Relaxed surfaces of Mg4Rh7P6 (Im-3m)

Miller indices refer to the conventional cell with roughly a = 7.8 Å. A slab's termination, or an adsorbate's site, needn't be the most stable one. Unless it was free, the lattice is the bulk crystal's, which may come from another functional.

A (111) slab with O added as an adsorbate (Mg32OP48Rh56), relaxed in r2SCAN with the first 75 atoms held:
137
Lattice="11.1003 0 0 0 19.2263 0 0 0 23.4034" pbc="T T F"
Rh 0 0.001 6.454
Mg 5.55 3.189 6.752
P 1.87 5.337 6.792
P 9.23 5.337 6.792
P 0 8.561 6.794
Mg 0 12.83 6.75
P 3.692 14.938 6.794
P 7.408 14.938 6.794
P 5.55 18.178 6.794
Rh 4.158 0.762 7.127
Rh 6.942 0.762 7.127
Rh 2.741 3.203 7.121
Rh 8.36 3.203 7.121
Mg 0 3.353 7.07
Mg 2.683 7.958 7.077
Mg 8.417 7.958 7.077
Mg 5.55 12.9 7.072
Rh 1.412 15.254 7.123
Rh 9.688 15.254 7.123
Mg 2.896 17.553 7.066
Mg 8.204 17.553 7.066
Rh 4.133 5.578 7.154
Rh 6.967 5.578 7.154
Rh 1.364 10.403 7.152
Rh 9.736 10.403 7.152
Rh 2.776 12.859 7.154
Rh 8.324 12.859 7.154
P 1.813 1.039 7.318
P 9.287 1.039 7.318
P 5.55 7.466 7.286
P 3.707 10.681 7.291
P 7.393 10.681 7.291
P 0 17.144 7.323
Rh 0 6.41 8.25
Rh 5.55 16.02 8.246
P 3.775 2.18 9.003
P 7.325 2.18 9.003
P 5.55 5.254 9.003
P 1.775 11.793 9.003
P 9.325 11.793 9.003
P 0 14.867 9.003
Mg 0 0 9.319
Rh 2.775 0 9.319
Mg 5.55 0 9.319
Rh 8.325 0 9.319
Rh 1.388 2.403 9.319
Rh 9.713 2.403 9.319
Mg 2.775 4.807 9.319
Mg 8.325 4.807 9.319
Rh 4.163 7.21 9.319
Rh 6.938 7.21 9.319
Mg 0 9.613 9.319
Rh 2.775 9.613 9.319
Mg 5.55 9.613 9.319
Rh 8.325 9.613 9.319
Rh 4.163 12.016 9.319
Rh 6.938 12.016 9.319
Mg 2.775 14.42 9.319
Mg 8.325 14.42 9.319
Rh 1.388 16.823 9.319
Rh 9.713 16.823 9.319
P 0 4.359 9.635
P 1.775 7.433 9.635
P 9.325 7.433 9.635
P 5.55 13.973 9.635
P 3.775 17.047 9.635
P 7.325 17.047 9.635
Rh 5.55 3.204 10.452
Rh 0 12.818 10.452
P 0 2.049 11.268
P 3.775 8.588 11.268
P 7.325 8.588 11.268
P 5.55 11.663 11.268
P 1.775 18.202 11.268
P 9.325 18.202 11.268
Mg 2.788 11.221 11.515
Mg 2.735 1.571 11.573
Mg 8.368 1.575 11.575
Rh 1.399 4.011 11.578
Rh 9.709 4.013 11.576
Rh 2.779 6.395 11.578
Rh 8.34 6.397 11.568
Mg 5.555 6.463 11.559
Rh 1.384 8.803 11.564
Rh 9.726 8.82 11.575
Mg 8.272 11.188 11.584
Rh 4.168 13.635 11.572
Rh 6.952 13.632 11.57
Mg 0.007 16.047 11.574
Rh 2.789 16.014 11.581
Rh 8.323 16.013 11.584
Rh 4.18 18.42 11.576
Rh 6.925 18.417 11.579
Mg 5.557 16.019 11.684
P 3.784 4.225 11.931
P 7.329 4.228 11.939
Mg 0.009 6.417 11.909
P 0 10.798 11.915
P 9.337 13.833 11.947
P 5.552 1.161 11.95
P 1.793 13.828 11.953
Rh 0.007 -0.002 12.658
Rh 5.516 9.621 12.658
P 1.865 5.318 13.637
P 9.26 5.345 13.625
P 0.03 8.628 13.604
P 3.752 14.978 13.599
P 7.386 14.996 13.605
P 5.559 18.112 13.599
Rh 1.403 10.552 13.667
Rh 4.139 0.764 13.787
Rh 6.976 0.77 13.783
Mg 0.008 3.11 13.824
Rh 2.775 3.147 13.757
Rh 8.346 3.161 13.763
Rh 4.209 5.606 13.754
Rh 6.926 5.63 13.754
Mg 8.216 8.079 13.812
Rh 9.646 10.436 13.765
Rh 2.855 12.809 13.828
Rh 8.293 12.828 13.795
Rh 1.406 15.258 13.788
Rh 9.727 15.27 13.785
Mg 2.687 17.681 13.835
Mg 8.447 17.692 13.832
Mg 5.575 12.783 13.861
Mg 2.723 7.935 13.983
P 3.754 10.636 14.024
P 1.858 1.067 14.112
P 9.254 1.074 14.115
P 5.547 7.457 14.088
P 7.386 10.715 14.135
P 0.023 17.076 14.108
Mg 5.563 3.189 14.173
Mg 11.094 12.839 14.21
Rh 5.565 16.023 14.465
O 3.15 9.574 15.051

A (111) slab with O added as an adsorbate (Mg32OP48Rh56), relaxed in r2SCAN with the first 75 atoms held:
137
Lattice="11.1003 0 0 0 19.2263 0 0 0 23.4034" pbc="T T F"
Rh 0 0.001 6.454
Mg 5.55 3.189 6.752
P 1.87 5.337 6.792
P 9.23 5.337 6.792
P 0 8.561 6.794
Mg 0 12.83 6.75
P 3.692 14.938 6.794
P 7.408 14.938 6.794
P 5.55 18.178 6.794
Rh 4.158 0.762 7.127
Rh 6.942 0.762 7.127
Rh 2.741 3.203 7.121
Rh 8.36 3.203 7.121
Mg 0 3.353 7.07
Mg 2.683 7.958 7.077
Mg 8.417 7.958 7.077
Mg 5.55 12.9 7.072
Rh 1.412 15.254 7.123
Rh 9.688 15.254 7.123
Mg 2.896 17.553 7.066
Mg 8.204 17.553 7.066
Rh 4.133 5.578 7.154
Rh 6.967 5.578 7.154
Rh 1.364 10.403 7.152
Rh 9.736 10.403 7.152
Rh 2.776 12.859 7.154
Rh 8.324 12.859 7.154
P 1.813 1.039 7.318
P 9.287 1.039 7.318
P 5.55 7.466 7.286
P 3.707 10.681 7.291
P 7.393 10.681 7.291
P 0 17.144 7.323
Rh 0 6.41 8.25
Rh 5.55 16.02 8.246
P 3.775 2.18 9.003
P 7.325 2.18 9.003
P 5.55 5.254 9.003
P 1.775 11.793 9.003
P 9.325 11.793 9.003
P 0 14.867 9.003
Mg 0 0 9.319
Rh 2.775 0 9.319
Mg 5.55 0 9.319
Rh 8.325 0 9.319
Rh 1.388 2.403 9.319
Rh 9.713 2.403 9.319
Mg 2.775 4.807 9.319
Mg 8.325 4.807 9.319
Rh 4.163 7.21 9.319
Rh 6.938 7.21 9.319
Mg 0 9.613 9.319
Rh 2.775 9.613 9.319
Mg 5.55 9.613 9.319
Rh 8.325 9.613 9.319
Rh 4.163 12.016 9.319
Rh 6.938 12.016 9.319
Mg 2.775 14.42 9.319
Mg 8.325 14.42 9.319
Rh 1.388 16.823 9.319
Rh 9.713 16.823 9.319
P 0 4.359 9.635
P 1.775 7.433 9.635
P 9.325 7.433 9.635
P 5.55 13.973 9.635
P 3.775 17.047 9.635
P 7.325 17.047 9.635
Rh 5.55 3.204 10.452
Rh 0 12.818 10.452
P 0 2.049 11.268
P 3.775 8.588 11.268
P 7.325 8.588 11.268
P 5.55 11.663 11.268
P 1.775 18.202 11.268
P 9.325 18.202 11.268
Mg 2.752 1.588 11.573
Mg 8.348 1.588 11.573
Rh 1.396 4.017 11.569
Rh 9.704 4.017 11.569
Rh 2.798 6.395 11.588
Rh 8.302 6.395 11.588
Mg 5.55 6.533 11.637
Rh 1.378 8.812 11.574
Rh 9.723 8.812 11.574
Mg 2.825 11.189 11.572
Mg 8.276 11.189 11.572
Rh 4.158 13.632 11.574
Rh 6.942 13.632 11.574
Rh 2.781 16.01 11.58
Rh 8.319 16.01 11.58
Mg 0 16.059 11.579
Rh 4.179 18.41 11.573
Rh 6.922 18.41 11.573
Mg 5.55 16.014 11.686
P 3.779 4.243 11.935
P 7.321 4.243 11.935
Mg 0 6.411 11.895
P 0 10.764 11.933
P 1.771 13.833 11.948
P 9.33 13.833 11.948
P 5.55 1.158 11.966
Rh 5.55 9.61 12.632
Rh 0 19.223 12.66
P 1.888 5.357 13.607
P 9.212 5.357 13.607
P 0 8.568 13.637
P 3.732 14.98 13.6
P 7.369 14.98 13.6
P 5.55 18.102 13.599
Rh 4.12 0.741 13.795
Rh 6.98 0.741 13.795
Mg 0 3.09 13.804
Rh 2.752 3.166 13.765
Rh 8.348 3.166 13.765
Rh 4.202 5.585 13.815
Rh 6.898 5.585 13.815
Mg 2.911 8.057 13.828
Mg 8.189 8.057 13.828
Rh 1.424 10.439 13.759
Rh 9.676 10.439 13.759
Mg 5.55 12.679 13.827
Rh 2.815 12.815 13.79
Rh 8.285 12.815 13.79
Rh 1.389 15.261 13.787
Rh 9.712 15.261 13.787
Mg 2.66 17.673 13.833
Mg 8.44 17.673 13.833
P 1.857 1.071 14.102
P 9.244 1.071 14.102
P 3.689 10.683 14.106
P 7.411 10.683 14.106
P 0 17.079 14.113
P 5.55 7.586 14.186
Mg 0 12.826 14.173
Mg 5.55 2.965 14.485
Rh 5.55 16.014 14.467
O 5.55 4.785 15.089

A (111) slab with O added as an adsorbate (Mg32OP48Rh56), relaxed in r2SCAN with the first 75 atoms held:
137
Lattice="11.1003 0 0 0 19.2263 0 0 0 23.4034" pbc="T T F"
Rh 0 0.001 6.454
Mg 5.55 3.189 6.752
P 1.87 5.337 6.792
P 9.23 5.337 6.792
P 0 8.561 6.794
Mg 0 12.83 6.75
P 3.692 14.938 6.794
P 7.408 14.938 6.794
P 5.55 18.178 6.794
Rh 4.158 0.762 7.127
Rh 6.942 0.762 7.127
Rh 2.741 3.203 7.121
Rh 8.36 3.203 7.121
Mg 0 3.353 7.07
Mg 2.683 7.958 7.077
Mg 8.417 7.958 7.077
Mg 5.55 12.9 7.072
Rh 1.412 15.254 7.123
Rh 9.688 15.254 7.123
Mg 2.896 17.553 7.066
Mg 8.204 17.553 7.066
Rh 4.133 5.578 7.154
Rh 6.967 5.578 7.154
Rh 1.364 10.403 7.152
Rh 9.736 10.403 7.152
Rh 2.776 12.859 7.154
Rh 8.324 12.859 7.154
P 1.813 1.039 7.318
P 9.287 1.039 7.318
P 5.55 7.466 7.286
P 3.707 10.681 7.291
P 7.393 10.681 7.291
P 0 17.144 7.323
Rh 0 6.41 8.25
Rh 5.55 16.02 8.246
P 3.775 2.18 9.003
P 7.325 2.18 9.003
P 5.55 5.254 9.003
P 1.775 11.793 9.003
P 9.325 11.793 9.003
P 0 14.867 9.003
Mg 0 0 9.319
Rh 2.775 0 9.319
Mg 5.55 0 9.319
Rh 8.325 0 9.319
Rh 1.388 2.403 9.319
Rh 9.713 2.403 9.319
Mg 2.775 4.807 9.319
Mg 8.325 4.807 9.319
Rh 4.163 7.21 9.319
Rh 6.938 7.21 9.319
Mg 0 9.613 9.319
Rh 2.775 9.613 9.319
Mg 5.55 9.613 9.319
Rh 8.325 9.613 9.319
Rh 4.163 12.016 9.319
Rh 6.938 12.016 9.319
Mg 2.775 14.42 9.319
Mg 8.325 14.42 9.319
Rh 1.388 16.823 9.319
Rh 9.713 16.823 9.319
P 0 4.359 9.635
P 1.775 7.433 9.635
P 9.325 7.433 9.635
P 5.55 13.973 9.635
P 3.775 17.047 9.635
P 7.325 17.047 9.635
Rh 5.55 3.204 10.452
Rh 0 12.818 10.452
P 0 2.049 11.268
P 3.775 8.588 11.268
P 7.325 8.588 11.268
P 5.55 11.663 11.268
P 1.775 18.202 11.268
P 9.325 18.202 11.268
Mg 2.74 1.58 11.571
Mg 8.36 1.58 11.571
Rh 1.391 4.015 11.577
Rh 9.709 4.015 11.577
Rh 2.769 6.4 11.563
Rh 8.331 6.4 11.563
Mg 5.55 6.476 11.59
Rh 1.376 8.824 11.567
Rh 9.724 8.824 11.567
Mg 2.832 11.193 11.571
Mg 8.269 11.193 11.571
Rh 4.158 13.637 11.572
Rh 6.942 13.637 11.572
Rh 2.781 16.014 11.582
Rh 8.319 16.014 11.582
Mg 0 16.057 11.58
Rh 4.177 18.418 11.578
Rh 6.923 18.418 11.578
Mg 5.55 16.017 11.68
P 3.786 4.254 11.942
P 7.315 4.254 11.942
Mg 0 6.419 11.91
P 0 10.78 11.922
P 1.774 13.834 11.948
P 9.327 13.834 11.948
P 5.55 1.17 11.958
Rh 5.55 9.559 12.686
Rh 0 19.22 12.66
P 1.869 5.332 13.618
P 9.231 5.332 13.618
P 0 8.575 13.628
P 3.734 14.979 13.596
P 7.367 14.979 13.596
P 5.55 18.103 13.584
Rh 2.781 3.152 13.747
Rh 8.32 3.152 13.747
Rh 4.131 0.765 13.786
Rh 6.969 0.765 13.786
Mg 0 3.104 13.827
Rh 4.18 5.656 13.799
Rh 6.921 5.656 13.799
Mg 2.804 8.053 13.808
Mg 8.296 8.053 13.808
Rh 1.421 10.451 13.75
Rh 9.679 10.451 13.75
Mg 5.55 12.651 13.822
Rh 2.823 12.806 13.788
Rh 8.278 12.806 13.788
Rh 1.391 15.26 13.787
Rh 9.709 15.26 13.787
Mg 2.653 17.696 13.834
Mg 8.447 17.696 13.834
P 1.849 1.078 14.119
P 9.251 1.078 14.119
P 3.682 10.664 14.116
P 7.418 10.664 14.116
P 0 17.075 14.112
Mg 5.55 3.218 14.197
P 5.55 7.514 14.226
Mg 0 12.836 14.178
Rh 5.55 16.021 14.461
O 5.55 7.987 15.669

A (111) slab with CO added as an adsorbate (CMg32OP48Rh56), relaxed in r2SCAN with the first 75 atoms held:
138
Lattice="11.1003 0 0 0 19.2263 0 0 0 23.4034" pbc="T T F"
Rh 0 0.001 6.454
Mg 5.55 3.189 6.752
P 1.87 5.337 6.792
P 9.23 5.337 6.792
P 0 8.561 6.794
Mg 0 12.83 6.75
P 3.692 14.938 6.794
P 7.408 14.938 6.794
P 5.55 18.178 6.794
Rh 4.158 0.762 7.127
Rh 6.942 0.762 7.127
Rh 2.741 3.203 7.121
Rh 8.36 3.203 7.121
Mg 0 3.353 7.07
Mg 2.683 7.958 7.077
Mg 8.417 7.958 7.077
Mg 5.55 12.9 7.072
Rh 1.412 15.254 7.123
Rh 9.688 15.254 7.123
Mg 2.896 17.553 7.066
Mg 8.204 17.553 7.066
Rh 4.133 5.578 7.154
Rh 6.967 5.578 7.154
Rh 1.364 10.403 7.152
Rh 9.736 10.403 7.152
Rh 2.776 12.859 7.154
Rh 8.324 12.859 7.154
P 1.813 1.039 7.318
P 9.287 1.039 7.318
P 5.55 7.466 7.286
P 3.707 10.681 7.291
P 7.393 10.681 7.291
P 0 17.144 7.323
Rh 0 6.41 8.25
Rh 5.55 16.02 8.246
P 3.775 2.18 9.003
P 7.325 2.18 9.003
P 5.55 5.254 9.003
P 1.775 11.793 9.003
P 9.325 11.793 9.003
P 0 14.867 9.003
Mg 0 0 9.319
Rh 2.775 0 9.319
Mg 5.55 0 9.319
Rh 8.325 0 9.319
Rh 1.388 2.403 9.319
Rh 9.713 2.403 9.319
Mg 2.775 4.807 9.319
Mg 8.325 4.807 9.319
Rh 4.163 7.21 9.319
Rh 6.938 7.21 9.319
Mg 0 9.613 9.319
Rh 2.775 9.613 9.319
Mg 5.55 9.613 9.319
Rh 8.325 9.613 9.319
Rh 4.163 12.016 9.319
Rh 6.938 12.016 9.319
Mg 2.775 14.42 9.319
Mg 8.325 14.42 9.319
Rh 1.388 16.823 9.319
Rh 9.713 16.823 9.319
P 0 4.359 9.635
P 1.775 7.433 9.635
P 9.325 7.433 9.635
P 5.55 13.973 9.635
P 3.775 17.047 9.635
P 7.325 17.047 9.635
Rh 5.55 3.204 10.452
Rh 0 12.818 10.452
P 0 2.049 11.268
P 3.775 8.588 11.268
P 7.325 8.588 11.268
P 5.55 11.663 11.268
P 1.775 18.202 11.268
P 9.325 18.202 11.268
Mg 2.735 1.577 11.572
Mg 8.364 1.577 11.574
Rh 1.395 4.015 11.576
Rh 9.704 4.012 11.575
Rh 2.768 6.399 11.571
Rh 8.34 6.401 11.572
Mg 5.553 6.464 11.56
Rh 1.385 8.823 11.57
Rh 9.727 8.823 11.574
Mg 2.858 11.182 11.601
Mg 8.274 11.194 11.573
Rh 4.119 13.586 11.634
Rh 6.924 13.637 11.573
Mg 0.004 16.027 11.57
Rh 2.791 16.014 11.581
Rh 8.313 16.011 11.581
Rh 4.176 18.42 11.576
Rh 6.921 18.421 11.577
Mg 5.557 16.017 11.661
P 5.553 1.165 11.947
P 3.778 4.232 11.935
P 7.325 4.23 11.938
Mg 0.004 6.423 11.932
P 0.003 10.782 11.92
P 1.779 13.825 11.942
P 9.318 13.84 11.945
Rh 5.547 9.6 12.627
Rh 0.003 0.001 12.657
P 1.857 5.335 13.635
P 9.251 5.344 13.631
P 0.029 8.616 13.632
P 3.774 15.048 13.565
P 7.368 14.974 13.606
P 5.542 18.129 13.591
Rh 1.454 10.479 13.727
Rh 4.131 0.78 13.781
Rh 6.968 0.766 13.79
Mg 0.001 3.128 13.825
Rh 2.767 3.163 13.76
Rh 8.34 3.162 13.762
Rh 4.192 5.63 13.756
Rh 6.918 5.629 13.756
Mg 2.827 8.031 13.841
Mg 8.239 8.073 13.814
Rh 9.692 10.459 13.755
Rh 8.292 12.822 13.786
Rh 1.414 15.276 13.794
Rh 9.709 15.274 13.789
Mg 2.666 17.711 13.836
Mg 8.44 17.695 13.822
Mg 5.556 12.632 13.851
P 1.848 1.083 14.111
P 9.249 1.081 14.111
P 5.554 7.47 14.09
P 3.709 10.571 14.119
P 7.417 10.682 14.108
Mg 11.096 12.849 14.135
Rh 2.868 12.909 14.069
P 0.014 17.073 14.082
Mg 5.554 3.199 14.17
Rh 5.577 16.061 14.467
C 2.573 12.951 15.907
O 2.429 13.001 17.046

A (111) slab with CO added as an adsorbate (CMg32OP48Rh56), relaxed in r2SCAN with the first 75 atoms held:
138
Lattice="11.1003 0 0 0 19.2263 0 0 0 23.4034" pbc="T T F"
Rh 0 0.001 6.454
Mg 5.55 3.189 6.752
P 1.87 5.337 6.792
P 9.23 5.337 6.792
P 0 8.561 6.794
Mg 0 12.83 6.75
P 3.692 14.938 6.794
P 7.408 14.938 6.794
P 5.55 18.178 6.794
Rh 4.158 0.762 7.127
Rh 6.942 0.762 7.127
Rh 2.741 3.203 7.121
Rh 8.36 3.203 7.121
Mg 0 3.353 7.07
Mg 2.683 7.958 7.077
Mg 8.417 7.958 7.077
Mg 5.55 12.9 7.072
Rh 1.412 15.254 7.123
Rh 9.688 15.254 7.123
Mg 2.896 17.553 7.066
Mg 8.204 17.553 7.066
Rh 4.133 5.578 7.154
Rh 6.967 5.578 7.154
Rh 1.364 10.403 7.152
Rh 9.736 10.403 7.152
Rh 2.776 12.859 7.154
Rh 8.324 12.859 7.154
P 1.813 1.039 7.318
P 9.287 1.039 7.318
P 5.55 7.466 7.286
P 3.707 10.681 7.291
P 7.393 10.681 7.291
P 0 17.144 7.323
Rh 0 6.41 8.25
Rh 5.55 16.02 8.246
P 3.775 2.18 9.003
P 7.325 2.18 9.003
P 5.55 5.254 9.003
P 1.775 11.793 9.003
P 9.325 11.793 9.003
P 0 14.867 9.003
Mg 0 0 9.319
Rh 2.775 0 9.319
Mg 5.55 0 9.319
Rh 8.325 0 9.319
Rh 1.388 2.403 9.319
Rh 9.713 2.403 9.319
Mg 2.775 4.807 9.319
Mg 8.325 4.807 9.319
Rh 4.163 7.21 9.319
Rh 6.938 7.21 9.319
Mg 0 9.613 9.319
Rh 2.775 9.613 9.319
Mg 5.55 9.613 9.319
Rh 8.325 9.613 9.319
Rh 4.163 12.016 9.319
Rh 6.938 12.016 9.319
Mg 2.775 14.42 9.319
Mg 8.325 14.42 9.319
Rh 1.388 16.823 9.319
Rh 9.713 16.823 9.319
P 0 4.359 9.635
P 1.775 7.433 9.635
P 9.325 7.433 9.635
P 5.55 13.973 9.635
P 3.775 17.047 9.635
P 7.325 17.047 9.635
Rh 5.55 3.204 10.452
Rh 0 12.818 10.452
P 0 2.049 11.268
P 3.775 8.588 11.268
P 7.325 8.588 11.268
P 5.55 11.663 11.268
P 1.775 18.202 11.268
P 9.325 18.202 11.268
Mg 2.78 1.6 11.56
Mg 8.347 1.586 11.559
Rh 1.421 3.987 11.606
Rh 9.724 4.026 11.578
Rh 2.801 6.392 11.597
Mg 5.544 6.442 11.556
Rh 8.322 6.399 11.57
Rh 1.38 8.801 11.574
Rh 9.723 8.82 11.573
Mg 2.817 11.195 11.567
Mg 8.273 11.196 11.57
Rh 4.159 13.631 11.575
Rh 6.944 13.633 11.574
Rh 2.782 16.01 11.577
Rh 8.318 16.014 11.584
Mg 0 16.06 11.58
Rh 4.173 18.418 11.577
Rh 6.92 18.417 11.575
Mg 5.55 16.022 11.693
Mg 11.062 6.431 11.835
P 5.543 1.154 11.943
P 7.32 4.239 11.925
P 3.753 4.252 11.949
P 11.097 10.771 11.925
P 1.77 13.838 11.947
P 9.328 13.836 11.95
Rh 0 0.019 12.657
Rh 5.533 9.608 12.652
P 1.684 5.43 13.556
P 11.084 8.584 13.638
P 3.73 14.989 13.6
P 7.366 14.989 13.607
P 5.528 18.127 13.618
Rh 8.328 3.161 13.745
P 9.191 5.345 13.653
Rh 6.858 5.642 13.743
Rh 1.417 10.45 13.748
Rh 4.097 0.778 13.783
Rh 6.967 0.756 13.783
Mg 2.83 8.077 13.85
Mg 8.244 8.058 13.824
Rh 9.666 10.452 13.751
Mg 5.55 12.699 13.831
Rh 2.816 12.819 13.79
Rh 8.281 12.821 13.792
Rh 1.39 15.267 13.787
Rh 9.711 15.266 13.787
Mg 2.671 17.68 13.835
Mg 8.429 17.68 13.835
Mg 11.072 3.14 13.852
Rh 2.739 3.261 13.956
Rh 4.071 5.6 13.963
P 1.858 1.116 14.063
P 9.243 1.077 14.083
Mg 5.603 3.148 14.127
P 5.527 7.456 14.08
P 3.683 10.686 14.103
P 7.401 10.684 14.11
P 0.001 17.086 14.114
Mg 11.098 12.838 14.175
Rh 5.543 16.026 14.462
C 3.673 4.318 15.464
O 3.684 4.265 16.633
